Relaxed crystal structures

YFe3Co2 (P6/mmm), relaxed in r2SCAN:
{"group": "P6/mmm", "cell": {"a": 5.058, "c": 3.93}, "sites": [["Y", "1a", 0, 0, 0], ["Co", "2c", "1/3", "2/3", 0], ["Fe", "3g", 0.5, 0, 0.5]]}

YMn2Fe3 (P6mm), relaxed in r2SCAN:
{"group": "P6mm", "cell": {"a": 5.127, "c": 4.129}, "sites": [["Y", "1a", 0, 0, 0], ["Mn", "2b", "1/3", "2/3", 0.0522], ["Fe", "3c", 0.5, 0, 0.5568]]}

YMn3Co2 (Cmmm), relaxed in r2SCAN:
{"group": "Cmmm", "cell": {"a": 5.282, "b": 8.772, "c": 4.003}, "sites": [["Y", "2a", 0, 0, 0], ["Mn", "2c", 0.5, 0, 0.5], ["Mn", "4f", 0.25, 0.25, 0.5], ["Co", "4i", 0, 0.3192, 0]]}

YMn2Co3 (P6/mmm), relaxed in r2SCAN:
{"group": "P6/mmm", "cell": {"a": 5.067, "c": 4.031}, "sites": [["Y", "1a", 0, 0, 0], ["Mn", "2c", "1/3", "2/3", 0], ["Co", "3g", 0.5, 0, 0.5]]}

YFe5 (F-43m), relaxed in r2SCAN:
{"group": "F-43m", "cell": {"a": 7.024}, "sites": [["Y", "4a", 0, 0, 0], ["Fe", "4c", 0.25, 0.25, 0.25], ["Fe", "16e", 0.6246, 0.6246, 0.6246]]}

YFe5 (I4mm), relaxed in r2SCAN:
{"group": "I4mm", "cell": {"a": 8.475, "c": 12.307}, "sites": [["Y", "2a", 0, 0, 0.797], ["Y", "8c", 0.2143, 0.2143, 0.0003], ["Fe", "2a", 0, 0, 0.0944], ["Fe", "2a", 0, 0, 0.2747], ["Fe", "2a", 0, 0, 0.5045], ["Fe", "4b", 0, 0.5, 0.0009], ["Fe", "8c", 0.2465, 0.2465, 0.2529], ["Fe", "8d", 0.3425, 0, 0.1753], ["Fe", "8d", 0.3547, 0, 0.8225], ["Fe", "8d", 0.245, 0, 0.3797], ["Fe", "8d", 0.2475, 0, 0.6277]]}
